Relaxed structures from a DFT study of H2 adsorbed on Al-terminated θ-CuAl2(001) precovered with 8.2 CH3 per nm²

They can include metastable forms and reference structures, such as a clean host or a free molecule. Learned potentials proposed many of the starting structures, and made any amorphous part.

A slab (Al64C12Cu24H38), relaxed in rev-vdW-DF2 with the first 48 atoms held:
138
Lattice="12.0884 0 0 0 12.0884 0 0 0 25" pbc="T T F"
Al 3.979 0.957 6
Al 10.023 0.957 6
Al 0.957 2.065 6
Al 7.001 2.065 6
Al 5.088 3.979 6
Al 11.132 3.979 6
Al 2.065 5.088 6
Al 8.11 5.088 6
Al 3.979 7.001 6
Al 10.023 7.001 6
Al 0.957 8.11 6
Al 7.001 8.11 6
Al 5.088 10.023 6
Al 11.132 10.023 6
Al 2.065 11.132 6
Al 8.11 11.132 6
Cu 0 0 7.218
Cu 6.044 0 7.218
Cu 3.022 3.022 7.218
Cu 9.066 3.022 7.218
Cu 0 6.044 7.218
Cu 6.044 6.044 7.218
Cu 3.022 9.066 7.218
Cu 9.066 9.066 7.218
Al 2.065 0.957 8.435
Al 8.11 0.957 8.435
Al 5.088 2.065 8.435
Al 11.132 2.065 8.435
Al 0.957 3.979 8.435
Al 7.001 3.979 8.435
Al 3.979 5.088 8.435
Al 10.023 5.088 8.435
Al 2.065 7.001 8.435
Al 8.11 7.001 8.435
Al 5.088 8.11 8.435
Al 11.132 8.11 8.435
Al 0.957 10.023 8.435
Al 7.001 10.023 8.435
Al 3.979 11.132 8.435
Al 10.023 11.132 8.435
Cu 0 0 9.653
Cu 6.044 0 9.653
Cu 3.022 3.022 9.653
Cu 9.066 3.022 9.653
Cu 0 6.044 9.653
Cu 6.044 6.044 9.653
Cu 3.022 9.066 9.653
Cu 9.066 9.066 9.653
Al 9.948 0.883 10.824
Al 7.005 2.027 10.814
Al 0.967 2.096 10.767
Al 5.074 3.95 10.767
Al 11.125 4.021 10.812
Al 8.183 5.163 10.825
Al 3.904 6.926 10.824
Al 0.961 8.072 10.813
Al 7.011 8.14 10.767
Al 11.118 9.994 10.766
Al 5.08 10.066 10.813
Al 2.139 11.207 10.825
Al 4.009 0.985 11.02
Al 2.031 5.063 11.018
Al 10.053 7.029 11.02
Al 8.075 11.107 11.018
Cu -0.001 0.005 12.023
Cu 6.044 6.05 12.023
Cu 9.061 3.023 12.077
Cu 3.017 9.067 12.077
Cu 6.043 0.007 12.248
Cu 3.015 3.024 12.186
Cu -0.001 6.051 12.248
Cu 9.059 9.067 12.186
Al 11.279 2.179 12.873
Al 6.842 3.877 12.873
Al 5.235 8.224 12.872
Al 0.797 9.921 12.873
Al 1.775 1.171 13.335
Al 4.242 4.897 13.311
Al 7.817 7.218 13.337
Al 10.287 10.939 13.311
Al 7.768 1.374 13.482
Al 10.342 4.697 13.461
Al 1.724 7.417 13.482
Al 4.299 10.739 13.464
Al 4.926 1.982 13.556
Al 1.103 4.078 13.557
Al 10.969 8.025 13.556
Al 7.147 10.123 13.557
C 4.395 5.395 15.234
C 10.443 11.438 15.234
H 10.838 0.372 15.314
C 1.613 0.683 15.26
H 7.253 5.71 15.346
H 4.789 6.418 15.317
C 7.651 6.731 15.263
H 1.209 11.752 15.343
C 8.035 1.62 15.443
C 10.066 4.46 15.421
C 1.989 7.664 15.444
C 4.022 10.501 15.424
C 4.736 1.98 15.546
C 1.277 4.095 15.549
C 10.78 8.023 15.546
C 7.324 10.143 15.548
H 10.304 3.41 15.646
H 0.869 1.365 15.7
H 7.793 2.67 15.664
H 9.031 4.638 15.733
H 5.144 4.721 15.676
H 6.902 7.409 15.701
H 1.741 8.712 15.666
H 4.271 9.453 15.652
H 2.985 10.668 15.732
H 11.194 10.764 15.675
H 9.068 1.446 15.761
H 3.478 5.317 15.825
H 3.024 7.496 15.76
H 9.528 11.362 15.827
H 2.529 0.753 15.852
H 3.795 2.447 15.863
H 2.212 3.626 15.879
H 8.566 6.807 15.857
H 9.84 8.492 15.863
H 8.259 9.672 15.878
H 4.794 0.983 15.999
H 7.371 0.99 16.048
H 5.559 2.579 15.963
H 0.447 3.505 15.963
H 1.22 5.097 15.991
H 10.729 5.091 16.026
H 1.329 7.029 16.048
H 10.834 7.025 15.999
H 11.604 8.618 15.964
H 6.494 9.556 15.966
H 4.676 11.139 16.03
H 7.272 11.146 15.989
H 11.181 1.414 17.894
H 10.979 2.129 18.009

A slab (Al64C12Cu24H38), relaxed in rev-vdW-DF2 with the first 48 atoms held:
138
Lattice="12.0884 0 0 0 12.0884 0 0 0 25" pbc="T T F"
Al 3.979 0.957 6
Al 10.023 0.957 6
Al 0.957 2.065 6
Al 7.001 2.065 6
Al 5.088 3.979 6
Al 11.132 3.979 6
Al 2.065 5.088 6
Al 8.11 5.088 6
Al 3.979 7.001 6
Al 10.023 7.001 6
Al 0.957 8.11 6
Al 7.001 8.11 6
Al 5.088 10.023 6
Al 11.132 10.023 6
Al 2.065 11.132 6
Al 8.11 11.132 6
Cu 0 0 7.218
Cu 6.044 0 7.218
Cu 3.022 3.022 7.218
Cu 9.066 3.022 7.218
Cu 0 6.044 7.218
Cu 6.044 6.044 7.218
Cu 3.022 9.066 7.218
Cu 9.066 9.066 7.218
Al 2.065 0.957 8.435
Al 8.11 0.957 8.435
Al 5.088 2.065 8.435
Al 11.132 2.065 8.435
Al 0.957 3.979 8.435
Al 7.001 3.979 8.435
Al 3.979 5.088 8.435
Al 10.023 5.088 8.435
Al 2.065 7.001 8.435
Al 8.11 7.001 8.435
Al 5.088 8.11 8.435
Al 11.132 8.11 8.435
Al 0.957 10.023 8.435
Al 7.001 10.023 8.435
Al 3.979 11.132 8.435
Al 10.023 11.132 8.435
Cu 0 0 9.653
Cu 6.044 0 9.653
Cu 3.022 3.022 9.653
Cu 9.066 3.022 9.653
Cu 0 6.044 9.653
Cu 6.044 6.044 9.653
Cu 3.022 9.066 9.653
Cu 9.066 9.066 9.653
Al 9.949 0.884 10.828
Al 7.007 2.027 10.813
Al 0.97 2.095 10.769
Al 5.076 3.951 10.768
Al 11.128 4.019 10.811
Al 8.184 5.164 10.822
Al 3.904 6.925 10.821
Al 0.96 8.07 10.811
Al 7.012 8.138 10.768
Al 11.117 9.994 10.768
Al 5.081 10.063 10.812
Al 2.139 11.205 10.828
Al 4.011 0.982 11.019
Al 2.033 5.061 11.018
Al 10.054 7.028 11.018
Al 8.076 11.107 11.018
Cu -0.001 0.001 12.023
Cu 6.044 6.046 12.026
Cu 9.069 3.027 12.076
Cu 3.016 9.062 12.076
Cu 6.044 0.002 12.249
Cu 3.025 3.022 12.186
Cu 0 6.046 12.245
Cu 9.059 9.067 12.186
Al 11.287 2.177 12.875
Al 6.852 3.874 12.872
Al 5.233 8.22 12.871
Al 0.796 9.915 12.874
Al 1.793 1.155 13.321
Al 4.264 4.876 13.33
Al 7.813 7.222 13.34
Al 10.288 10.937 13.316
Al 7.783 1.363 13.471
Al 10.354 4.691 13.466
Al 1.726 7.407 13.476
Al 4.299 10.733 13.465
Al 4.938 1.973 13.557
Al 1.112 4.071 13.555
Al 10.97 8.02 13.555
Al 7.146 10.121 13.557
C 1.634 0.666 15.247
C 10.448 11.43 15.24
H 10.87 0.353 15.319
C 4.426 5.359 15.257
H 4.791 6.392 15.346
C 7.642 6.745 15.268
H 1.209 11.743 15.33
C 8.085 1.633 15.425
C 10.102 4.486 15.433
H 7.279 5.711 15.358
C 1.974 7.617 15.443
C 3.997 10.464 15.419
C 1.311 4.066 15.544
C 10.764 8.03 15.544
C 4.777 1.944 15.55
H 7.817 2.679 15.641
H 4.269 9.421 15.638
C 7.305 10.157 15.55
H 0.909 1.363 15.694
H 9.133 1.496 15.711
H 10.305 3.431 15.668
H 5.201 4.703 15.683
H 6.864 7.399 15.69
H 1.759 8.67 15.678
H 2.947 10.596 15.703
H 11.177 10.736 15.687
H 2.557 0.712 15.832
H 9.083 4.711 15.768
H 2.995 7.405 15.778
H 9.839 8.539 15.844
H 9.527 11.383 15.828
H 3.833 2.385 15.894
H 2.236 3.561 15.85
H 3.519 5.248 15.856
H 8.546 6.86 15.872
H 8.247 9.714 15.897
H 4.867 0.94 15.984
H 5.594 2.553 15.961
H 0.47 3.498 15.965
H 1.298 5.063 16.001
H 10.806 5.099 16.01
H 1.277 6.998 16.021
H 10.771 7.034 16.003
H 11.606 8.595 15.967
H 6.485 9.553 15.963
H 7.22 11.163 15.98
H 7.462 0.99 16.059
H 4.615 11.112 16.053
H 11.268 1.43 17.896
H 10.927 2.093 17.998

A slab (Al64C12Cu24H38), relaxed in rev-vdW-DF2 with the first 48 atoms held:
138
Lattice="12.0884 0 0 0 12.0884 0 0 0 25" pbc="T T F"
Al 3.979 0.957 6
Al 10.023 0.957 6
Al 0.957 2.065 6
Al 7.001 2.065 6
Al 5.088 3.979 6
Al 11.132 3.979 6
Al 2.065 5.088 6
Al 8.11 5.088 6
Al 3.979 7.001 6
Al 10.023 7.001 6
Al 0.957 8.11 6
Al 7.001 8.11 6
Al 5.088 10.023 6
Al 11.132 10.023 6
Al 2.065 11.132 6
Al 8.11 11.132 6
Cu 0 0 7.218
Cu 6.044 0 7.218
Cu 3.022 3.022 7.218
Cu 9.066 3.022 7.218
Cu 0 6.044 7.218
Cu 6.044 6.044 7.218
Cu 3.022 9.066 7.218
Cu 9.066 9.066 7.218
Al 2.065 0.957 8.435
Al 8.11 0.957 8.435
Al 5.088 2.065 8.435
Al 11.132 2.065 8.435
Al 0.957 3.979 8.435
Al 7.001 3.979 8.435
Al 3.979 5.088 8.435
Al 10.023 5.088 8.435
Al 2.065 7.001 8.435
Al 8.11 7.001 8.435
Al 5.088 8.11 8.435
Al 11.132 8.11 8.435
Al 0.957 10.023 8.435
Al 7.001 10.023 8.435
Al 3.979 11.132 8.435
Al 10.023 11.132 8.435
Cu 0 0 9.653
Cu 6.044 0 9.653
Cu 3.022 3.022 9.653
Cu 9.066 3.022 9.653
Cu 0 6.044 9.653
Cu 6.044 6.044 9.653
Cu 3.022 9.066 9.653
Cu 9.066 9.066 9.653
Al 9.947 0.883 10.824
Al 0.996 2.061 10.814
Al 6.971 2.055 10.767
Al 5.046 3.986 10.813
Al 11.161 3.992 10.767
Al 8.184 5.162 10.823
Al 3.904 6.927 10.825
Al 0.926 8.098 10.768
Al 7.04 8.105 10.814
Al 5.117 10.036 10.767
Al 11.09 10.029 10.812
Al 2.14 11.206 10.824
Al 4.004 0.991 11.018
Al 2.039 5.057 11.019
Al 10.048 7.035 11.018
Al 8.082 11.101 11.02
Cu 9.062 3.022 12.023
Cu 3.018 9.066 12.023
Cu 0 0.004 12.077
Cu 6.046 6.049 12.077
Cu 6.043 0.007 12.186
Cu 3.017 3.023 12.249
Cu 0 6.048 12.185
Cu 9.061 9.068 12.248
Al 11.235 2.223 12.872
Al 6.888 3.831 12.872
Al 5.191 8.268 12.873
Al 0.844 9.874 12.872
Al 7.895 1.247 13.335
Al 10.219 4.818 13.316
Al 1.853 7.29 13.334
Al 4.17 10.867 13.313
Al 1.651 1.295 13.48
Al 4.374 4.766 13.465
Al 7.695 7.342 13.482
Al 10.418 10.809 13.465
Al 4.99 1.919 13.557
Al 1.043 4.138 13.556
Al 11.035 7.961 13.553
Al 7.085 10.184 13.556
C 9.726 4.66 15.24
C 3.676 10.711 15.237
C 8.383 1.41 15.26
H 9.406 1.804 15.344
H 8.7 4.273 15.324
C 2.339 7.454 15.26
H 3.359 7.856 15.344
H 2.655 10.313 15.321
C 1.403 1.024 15.441
C 4.616 5.048 15.425
C 7.457 7.08 15.445
C 10.652 11.082 15.426
C 4.97 1.747 15.549
C 1.051 4.322 15.548
C 11.02 7.776 15.543
C 7.086 10.377 15.547
H 5.665 4.805 15.65
H 10.478 0.029 15.739
H 0.355 1.272 15.663
H 7.708 2.162 15.698
H 10.395 3.903 15.677
H 4.445 6.086 15.731
H 6.406 7.313 15.669
H 1.658 8.199 15.7
H 4.354 9.965 15.679
H 11.7 10.838 15.655
H 9.813 5.573 15.835
H 7.644 6.05 15.768
H 3.75 11.629 15.827
H 1.569 12.075 15.753
H 8.304 0.495 15.854
H 5.436 0.81 15.882
H 0.584 5.262 15.869
H 2.268 6.537 15.852
H 11.507 6.848 15.866
H 6.609 11.314 15.86
H 2.038 1.679 16.049
H 3.968 1.807 15.99
H 5.562 2.575 15.964
H 0.456 3.498 15.964
H 2.051 4.265 15.996
H 3.981 4.393 16.034
H 8.082 7.755 16.044
H 10.016 7.809 15.984
H 11.592 8.615 15.965
H 6.497 9.549 15.966
H 8.084 10.333 16
H 10.015 10.422 16.028
H 9.607 8.888 18.439
H 8.933 9.194 18.567

A slab (Al64C12Cu24H38), relaxed in rev-vdW-DF2 with the first 48 atoms held:
138
Lattice="12.0884 0 0 0 12.0884 0 0 0 25" pbc="T T F"
Al 3.979 0.957 6
Al 10.023 0.957 6
Al 0.957 2.065 6
Al 7.001 2.065 6
Al 5.088 3.979 6
Al 11.132 3.979 6
Al 2.065 5.088 6
Al 8.11 5.088 6
Al 3.979 7.001 6
Al 10.023 7.001 6
Al 0.957 8.11 6
Al 7.001 8.11 6
Al 5.088 10.023 6
Al 11.132 10.023 6
Al 2.065 11.132 6
Al 8.11 11.132 6
Cu 0 0 7.218
Cu 6.044 0 7.218
Cu 3.022 3.022 7.218
Cu 9.066 3.022 7.218
Cu 0 6.044 7.218
Cu 6.044 6.044 7.218
Cu 3.022 9.066 7.218
Cu 9.066 9.066 7.218
Al 2.065 0.957 8.435
Al 8.11 0.957 8.435
Al 5.088 2.065 8.435
Al 11.132 2.065 8.435
Al 0.957 3.979 8.435
Al 7.001 3.979 8.435
Al 3.979 5.088 8.435
Al 10.023 5.088 8.435
Al 2.065 7.001 8.435
Al 8.11 7.001 8.435
Al 5.088 8.11 8.435
Al 11.132 8.11 8.435
Al 0.957 10.023 8.435
Al 7.001 10.023 8.435
Al 3.979 11.132 8.435
Al 10.023 11.132 8.435
Cu 0 0 9.653
Cu 6.044 0 9.653
Cu 3.022 3.022 9.653
Cu 9.066 3.022 9.653
Cu 0 6.044 9.653
Cu 6.044 6.044 9.653
Cu 3.022 9.066 9.653
Cu 9.066 9.066 9.653
Al 9.948 0.883 10.824
Al 0.997 2.061 10.813
Al 6.971 2.055 10.767
Al 5.047 3.985 10.813
Al 11.161 3.992 10.767
Al 8.185 5.162 10.823
Al 3.904 6.927 10.825
Al 0.927 8.097 10.768
Al 7.041 8.105 10.813
Al 5.117 10.036 10.767
Al 11.091 10.028 10.812
Al 2.14 11.206 10.825
Al 4.004 0.99 11.019
Al 2.039 5.056 11.019
Al 10.049 7.034 11.019
Al 8.083 11.1 11.019
Cu 9.066 3.024 12.024
Cu 3.02 9.065 12.023
Cu -0.001 0.001 12.077
Cu 6.046 6.047 12.077
Cu 6.044 0.004 12.185
Cu 3.021 3.023 12.248
Cu 0 6.046 12.187
Cu 9.064 9.067 12.248
Al 11.239 2.22 12.872
Al 6.893 3.83 12.873
Al 5.193 8.266 12.874
Al 0.846 9.871 12.872
Al 7.902 1.24 13.327
Al 10.229 4.808 13.327
Al 1.857 7.285 13.331
Al 4.174 10.863 13.315
Al 1.659 1.289 13.475
Al 4.38 4.762 13.468
Al 7.701 7.337 13.476
Al 10.423 10.804 13.47
Al 4.995 1.917 13.556
Al 1.049 4.135 13.557
Al 11.037 7.957 13.556
Al 7.088 10.181 13.555
C 3.68 10.71 15.24
C 8.393 1.399 15.252
H 9.415 1.793 15.336
H 8.713 4.26 15.337
C 9.739 4.647 15.253
C 2.345 7.452 15.257
H 3.366 7.851 15.34
H 2.66 10.308 15.323
C 1.408 1.016 15.435
C 4.624 5.044 15.428
C 7.468 7.073 15.439
C 10.659 11.074 15.431
C 4.979 1.744 15.549
C 1.063 4.318 15.548
C 11.026 7.77 15.546
C 7.091 10.371 15.545
H 10.489 0.021 15.745
H 0.362 1.274 15.658
H 7.718 2.149 15.691
H 10.409 3.891 15.689
H 5.675 4.807 15.651
H 4.448 6.08 15.736
H 6.416 7.301 15.665
H 1.666 8.2 15.694
H 4.36 9.967 15.684
H 11.707 10.827 15.659
H 1.563 12.065 15.744
H 8.313 0.483 15.844
H 9.825 5.561 15.847
H 7.66 6.044 15.761
H 3.75 11.629 15.828
H 5.44 0.805 15.881
H 0.591 5.255 15.872
H 2.27 6.537 15.851
H 11.514 6.841 15.866
H 6.612 11.307 15.861
H 2.049 1.663 16.046
H 3.978 1.81 15.992
H 5.576 2.57 15.962
H 0.474 3.49 15.966
H 2.064 4.267 15.993
H 3.995 4.385 16.038
H 8.092 7.75 16.036
H 10.024 7.802 15.991
H 11.601 8.608 15.967
H 6.503 9.542 15.964
H 8.09 10.327 15.996
H 10.021 10.416 16.034
H 9.458 8.982 18.477
H 8.746 9.222 18.496

A slab (Al64C12Cu24H38), relaxed in rev-vdW-DF2 with the first 48 atoms held:
138
Lattice="12.0884 0 0 0 12.0884 0 0 0 25" pbc="T T F"
Al 3.979 0.957 6
Al 10.023 0.957 6
Al 0.957 2.065 6
Al 7.001 2.065 6
Al 5.088 3.979 6
Al 11.132 3.979 6
Al 2.065 5.088 6
Al 8.11 5.088 6
Al 3.979 7.001 6
Al 10.023 7.001 6
Al 0.957 8.11 6
Al 7.001 8.11 6
Al 5.088 10.023 6
Al 11.132 10.023 6
Al 2.065 11.132 6
Al 8.11 11.132 6
Cu 0 0 7.218
Cu 6.044 0 7.218
Cu 3.022 3.022 7.218
Cu 9.066 3.022 7.218
Cu 0 6.044 7.218
Cu 6.044 6.044 7.218
Cu 3.022 9.066 7.218
Cu 9.066 9.066 7.218
Al 2.065 0.957 8.435
Al 8.11 0.957 8.435
Al 5.088 2.065 8.435
Al 11.132 2.065 8.435
Al 0.957 3.979 8.435
Al 7.001 3.979 8.435
Al 3.979 5.088 8.435
Al 10.023 5.088 8.435
Al 2.065 7.001 8.435
Al 8.11 7.001 8.435
Al 5.088 8.11 8.435
Al 11.132 8.11 8.435
Al 0.957 10.023 8.435
Al 7.001 10.023 8.435
Al 3.979 11.132 8.435
Al 10.023 11.132 8.435
Cu 0 0 9.653
Cu 6.044 0 9.653
Cu 3.022 3.022 9.653
Cu 9.066 3.022 9.653
Cu 0 6.044 9.653
Cu 6.044 6.044 9.653
Cu 3.022 9.066 9.653
Cu 9.066 9.066 9.653
Al 9.949 0.882 10.825
Al 7.006 2.025 10.813
Al 0.969 2.094 10.768
Al 5.076 3.95 10.768
Al 11.127 4.018 10.812
Al 8.184 5.162 10.824
Al 3.905 6.926 10.825
Al 0.962 8.07 10.812
Al 7.014 8.138 10.768
Al 11.119 9.994 10.768
Al 5.083 10.063 10.812
Al 2.139 11.207 10.825
Al 4.011 0.983 11.019
Al 2.034 5.061 11.019
Al 10.056 7.027 11.019
Al 8.077 11.105 11.019
Cu -0.001 -0.001 12.024
Cu 6.045 6.045 12.024
Cu 9.066 3.022 12.076
Cu 3.022 9.066 12.077
Cu 6.044 0 12.248
Cu 3.022 3.021 12.186
Cu 0.001 6.044 12.247
Cu 9.066 9.065 12.187
Al 11.284 2.174 12.874
Al 6.849 3.871 12.873
Al 5.24 8.219 12.873
Al 0.804 9.914 12.873
Al 1.787 1.16 13.325
Al 4.257 4.883 13.324
Al 7.825 7.21 13.331
Al 10.303 10.923 13.327
Al 7.781 1.36 13.47
Al 10.351 4.688 13.467
Al 1.736 7.404 13.471
Al 4.308 10.729 13.471
Al 4.935 1.974 13.556
Al 1.11 4.07 13.556
Al 10.978 8.016 13.556
Al 7.155 10.117 13.557
C 1.631 0.668 15.25
C 4.417 5.371 15.249
H 10.864 0.346 15.333
H 7.272 5.699 15.343
H 4.811 6.393 15.335
C 7.662 6.724 15.258
C 10.469 11.412 15.252
H 1.232 11.736 15.334
C 8.056 1.601 15.431
C 10.081 4.45 15.428
C 2.007 7.642 15.433
C 4.036 10.484 15.432
C 4.755 1.962 15.548
C 1.292 4.077 15.547
C 10.794 8.005 15.548
C 7.339 10.131 15.548
H 10.306 3.397 15.649
H 0.885 1.347 15.691
H 9.089 1.418 15.745
H 7.824 2.652 15.654
H 9.051 4.642 15.747
H 5.167 4.695 15.687
H 6.907 7.396 15.693
H 3.042 7.469 15.747
H 1.765 8.691 15.659
H 4.283 9.435 15.655
H 2.999 10.652 15.744
H 11.22 10.737 15.688
H 2.549 0.742 15.839
H 3.501 5.291 15.841
H 9.555 11.336 15.847
H 3.819 2.432 15.873
H 2.228 3.603 15.87
H 8.576 6.809 15.852
H 9.862 8.486 15.87
H 8.273 9.653 15.871
H 4.81 0.961 15.994
H 7.389 0.975 16.036
H 5.584 2.552 15.963
H 0.463 3.487 15.963
H 1.242 5.077 15.996
H 10.757 5.071 16.029
H 1.346 7.008 16.036
H 10.836 7.004 15.995
H 11.628 8.588 15.966
H 6.507 9.547 15.968
H 4.692 11.119 16.039
H 7.295 11.132 15.993
H 11.148 1.406 17.908
H 10.941 2.122 18.003
